Relaxed structures from a DFT study of the aqueous equilibrium [Mo(OH)4(H2O)2] ⇌ [Mo(OH)5(H2O)]⁻ + H⁺

They can include metastable forms and fragments. Learned potentials proposed many of the starting structures.

A dissolved species (7 H, 1 Mo and 6 O atoms, charge -1, triplet), relaxed in B3LYP-D4 in a continuum of water:
14
pbc="F F F"
Mo -0.086 0.109 0.457
O -2.135 -0.098 0.684
O 1.964 0.364 0.249
O -0.013 0.391 2.371
O -0.388 -0.267 -1.837
O 0.218 -1.842 0.292
O -0.27 1.942 -0.263
H -0.598 -2.349 0.15
H 0.581 2.374 -0.44
H 0.888 0.539 2.705
H 0.16 -0.988 -2.188
H -2.601 -0.227 -0.155
H 2.454 -0.465 0.345
H -0.173 0.515 -2.371

A dissolved species (5 H, 1 Mo and 5 O atoms, charge -1, triplet), relaxed in B3LYP-D4 in a continuum of water:
11
pbc="F F F"
Mo 0.009 -0.15 -0.002
O -1.74 0.895 -0.386
O 0.55 0.073 -1.843
O 0.498 1.198 1.294
O -1.026 -1.692 0.53
O 1.709 -1.263 0.391
H 1.348 1.009 1.729
H -1.806 1.731 0.098
H -0.083 0.607 -2.353
H 2.526 -0.881 0.039
H -1.985 -1.527 0.503

A dissolved species (7 H, 1 Mo and 6 O atoms, charge -1, triplet), relaxed in B3LYP-D4 in a continuum of water:
14
pbc="F F F"
Mo -0.107 0.157 0.438
O -2.178 0.217 0.494
O 1.97 0.143 0.385
O 0.008 0.56 2.326
O -0.172 -0.349 -1.854
O -0.174 -1.821 0.418
O -0.168 1.945 -0.406
H 0.702 -2.232 0.344
H 0.707 2.281 -0.658
H 0.922 0.63 2.648
H -0.641 0.323 -2.375
H -2.577 -0.621 0.771
H 2.331 -0.043 -0.494
H -0.623 -1.189 -2.037

A dissolved species (5 H, 1 Mo and 5 O atoms, charge -1, triplet), relaxed in B3LYP-D4 in a continuum of water:
11
pbc="F F F"
Mo 0.013 -0.052 -0.112
O 0.561 -0.672 1.788
O -0.509 0.509 -2.035
O 1.837 -0.145 -0.742
O -0.669 1.607 0.611
O -1.128 -1.609 -0.181
H -1.113 -2.126 0.643
H -1.05 2.186 -0.072
H -1.451 0.697 -2.153
H 2.468 -0.394 -0.045
H 1.039 -0.002 2.298

A dissolved species (5 H, 1 Mo and 5 O atoms, charge -1, triplet), relaxed in B3LYP-D4 in a continuum of water:
11
pbc="F F F"
Mo -0.056 0.104 0.098
O -0.461 2.08 -0.362
O 1.447 0.046 -1.118
O 0.171 0.67 1.931
O -1.798 -0.437 -0.537
O 0.352 -1.853 0.647
H 1.587 0.888 -1.585
H -1.936 -1.397 -0.46
H 1.056 -2.266 0.125
H -0.793 2.221 -1.261
H 0.432 -0.057 2.522

A dissolved species (5 H, 1 Mo and 5 O atoms, charge -1, triplet), relaxed in B3LYP-D4 in a continuum of water:
11
pbc="F F F"
Mo 0.227 0.123 0.051
O 0.581 -1.331 -1.173
O -0.231 1.865 -0.649
O 2.239 0.587 0.141
O -1.808 -0.284 0.011
O 0.311 -0.181 1.959
H -1.186 1.98 -0.789
H -0.219 -1.822 -1.427
H -0.542 -0.441 2.347
H 2.663 0.698 -0.722
H -2.036 -1.194 0.25

A dissolved species (5 H, 1 Mo and 5 O atoms, charge -1, triplet), relaxed in B3LYP-D4 in a continuum of water:
11
pbc="F F F"
Mo -0.091 0.061 0.046
O -0.581 -0.389 1.859
O 0.056 -1.343 -1.275
O 0.26 1.895 -0.452
O 1.873 -0.217 0.646
O -2.058 0.401 -0.502
H 0.19 -0.567 2.425
H 0.948 -1.728 -1.323
H -0.534 2.351 -0.783
H 2.528 -0.062 -0.05
H -2.59 -0.403 -0.591

A dissolved species (5 H, 1 Mo and 5 O atoms, charge -1, triplet), relaxed in B3LYP-D4 in a continuum of water:
11
pbc="F F F"
Mo 0.042 -0.105 0.029
O -0.628 -1.724 1.131
O 0.775 1.48 -1.088
O -1.535 0.902 0.513
O 1.64 0.057 1.104
O 0.011 -1.259 -1.52
H -0.969 -1.495 2.008
H 0.192 1.769 -1.805
H -1.541 1.799 0.137
H 1.684 -0.602 1.818
H 0.329 -0.821 -2.328

A dissolved species (7 H, 1 Mo and 6 O atoms, charge -1, triplet), relaxed in B3LYP-D4 in a continuum of water:
14
pbc="F F F"
Mo -0.066 0.438 0.145
O -0.235 0.592 -1.819
O 1.988 0.239 -0.076
O -2.123 0.604 0.376
O 0.063 -0.545 1.855
O 0.122 2.286 0.691
O -0.394 -1.797 -0.518
H 0.001 -2.429 0.105
H -1.153 0.573 -2.134
H -2.49 -0.039 1
H -0.002 -2.001 -1.383
H 0.961 -0.848 2.066
H 1.047 2.584 0.684
H 2.281 0.344 -0.993

A dissolved species (5 H, 1 Mo and 5 O atoms, charge -1, singlet), relaxed in B3LYP-D4 in a continuum of water:
11
pbc="F F F"
Mo -0.468 0.217 0.231
O 1.331 0.232 1.474
O 0.751 1.213 -1.031
O -1.522 -0.375 -1.395
O -1.559 1.144 1.185
O -0.352 -1.764 0.603
H -1.463 0.24 -2.145
H 0.424 1.267 -1.944
H 1.641 -0.601 1.867
H 2.121 0.706 1.164
H -0.904 -2.279 -0.009

A dissolved species (5 H, 1 Mo and 5 O atoms, charge -1, singlet), relaxed in B3LYP-D4 in a continuum of water:
11
pbc="F F F"
Mo 0.545 0.146 -0.21
O 0.358 0.802 1.688
O 0.326 2.104 -0.691
O -0.991 -0.098 -1.511
O 2.119 -0.286 -0.752
O -0.126 -1.703 0.736
H 0.348 1.773 1.733
H -1.396 -0.978 -1.494
H -0.255 -1.712 1.699
H -0.106 2.215 -1.552
H -0.822 -2.263 0.355

A dissolved species (7 H, 1 Mo and 6 O atoms, charge -1, singlet), relaxed in B3LYP-D4 in a continuum of water:
14
pbc="F F F"
Mo 0.833 -0.237 0.453
O -0.889 1.24 -0.753
O -0.048 0.881 1.954
O 1.199 -0.513 -1.558
O 2.023 1.384 0.222
O 1.787 -1.413 1.259
O -1.002 -1.455 0.338
H -1.686 1.399 -0.222
H -1.211 0.837 -1.575
H -0.926 0.551 2.203
H 0.563 -1.11 -1.98
H 2.466 1.359 -0.642
H -1.321 -1.741 -0.534
H -1.79 -1.181 0.837

A dissolved species (3 H, 1 Mo and 4 O atoms, charge -1, singlet), relaxed in B3LYP-D4 in a continuum of water:
8
pbc="F F F"
Mo -0.088 -0.094 0.496
O -0.859 0.295 -1.314
O 1.421 1.065 0.869
O 0.526 -1.664 -0.564
O -1.346 -0.592 1.562
H 0.159 -1.59 -1.467
H 1.52 1.442 1.759
H -1.332 1.138 -1.341

A dissolved species (5 H, 1 Mo and 5 O atoms, charge -1, singlet), relaxed in B3LYP-D4 in a continuum of water:
11
pbc="F F F"
Mo -0.078 -0.161 -0.152
O -0.46 -1.005 1.612
O 0.466 1.656 -0.749
O -1.791 0.783 0.253
O 1.791 -0.197 0.541
O -0.349 -1.373 -1.552
H -1.379 -0.84 1.88
H 1.43 1.766 -0.694
H -1.82 1.653 -0.178
H 1.877 -0.803 1.296
H 0.314 -1.479 -2.257

A dissolved species (1 H, 1 Mo and 3 O atoms, charge -1, singlet), relaxed in B3LYP-D4 in a continuum of water:
5
pbc="F F F"
Mo 0.512 0.022 0.083
O 0.89 1.459 0.987
O -1.236 -0.51 -0.461
O 1.876 -0.969 -0.343
H -2.042 -0.002 -0.267

A dissolved species (3 H, 1 Mo and 4 O atoms, charge -1, singlet), relaxed in B3LYP-D4 in a continuum of water:
8
pbc="F F F"
Mo 0.154 -0.319 -0.149
O -1.024 0.981 -1.133
O -1.471 -0.231 1.032
O 1.627 0.624 0.69
O 0.162 -1.82 -0.994
H -0.594 1.319 -1.931
H -1.368 -0.784 1.819
H 2.515 0.23 0.666

A dissolved species (7 H, 1 Mo and 6 O atoms, charge -1, singlet), relaxed in B3LYP-D4 in a continuum of water:
14
pbc="F F F"
Mo -0.223 -0.589 -0.151
O -1.437 -0.981 -1.728
O -1.09 -1.142 1.251
O 0.848 -2.219 -0.73
O 1.095 0.608 -1.184
O 1.505 -0.159 1.483
O -1.315 1.43 0.017
H -1.194 1.924 0.843
H -2.061 -0.263 -1.914
H 1.718 -2.265 -0.304
H 2.092 0.529 1.129
H -2.275 1.389 -0.122
H 1.184 1.527 -0.896
H 1.153 0.213 2.307

A dissolved species (5 H, 1 Mo and 5 O atoms, charge -1, singlet), relaxed in B3LYP-D4 in a continuum of water:
11
pbc="F F F"
Mo -0.224 -0.032 -0.058
O 0.623 -1.028 1.449
O 0.159 1.503 -1.282
O -1.93 -0.695 -0.45
O 1.254 -0.875 -1.085
O -0.277 1.428 1.293
H -2.112 -1.65 -0.421
H 1.681 -1.574 -0.562
H 0.69 1.22 -2.045
H -0.32 2.296 0.858
H 0.457 -0.593 2.302

A dissolved species (5 H, 1 Mo and 5 O atoms, charge -1, triplet), relaxed in B3LYP-D4 in a continuum of water:
11
pbc="F F F"
Mo -0.001 -0.153 0.036
O -1.769 0.867 -0.327
O 0.564 0.082 -1.797
O 0.499 1.189 1.334
O -1.054 -1.685 0.557
O 1.701 -1.265 0.424
H 1.353 0.996 1.758
H -1.71 1.822 -0.171
H -0.068 0.608 -2.317
H 2.495 -0.946 -0.03
H -2.012 -1.515 0.533

A dissolved species with 12 outer waters (29 H, 1 Mo and 17 O atoms, charge -1, triplet), relaxed in B3LYP-D4 in a continuum of water:
47
pbc="F F F"
Mo -0.403 0.588 0.89
O -2.023 1.908 0.789
O 0.202 1.206 -0.839
O 0.302 1.541 2.393
O -1.646 -0.869 1.159
O 1.09 -0.854 0.893
H 1.186 1.24 2.733
H -1.832 2.789 1.154
H -0.339 1.915 -1.225
H 1.991 -0.499 0.78
H -2.578 -0.585 1.299
O 2.722 0.816 -1.804
H 2.614 -0.013 -2.328
H 1.806 1.006 -1.484
O 1.448 -1.84 3.328
H 1.266 -1.565 2.38
H 1.976 -2.649 3.262
O 2.112 -1.486 -3.274
H 1.538 -1.91 -2.599
H 1.471 -1.025 -3.864
O 0.391 -2.296 -1.235
H 0.715 -1.754 -0.458
H -0.226 -2.933 -0.817
O -4.086 0.502 1.657
H -3.399 1.165 1.355
H -4.731 0.463 0.936
O -1.583 -0.907 -2.711
H -1.999 -0.147 -2.244
H -0.921 -1.298 -2.097
O -2.917 1.331 -1.676
H -3.867 1.161 -1.601
H -2.633 1.627 -0.768
O 3.797 0.29 0.623
H 4.444 -0.425 0.531
H 3.484 0.486 -0.302
O 2.772 0.64 3.256
H 2.44 -0.27 3.429
H 3.189 0.57 2.371
O -1.502 -3.5 0.464
H -1.594 -2.555 0.75
H -2.353 -3.721 0.057
O -0.699 4.085 2.404
H -0.269 3.202 2.513
H -1.181 4.231 3.231
O 0.111 -0.136 -4.699
H 0.272 0.817 -4.618
H -0.559 -0.343 -3.994
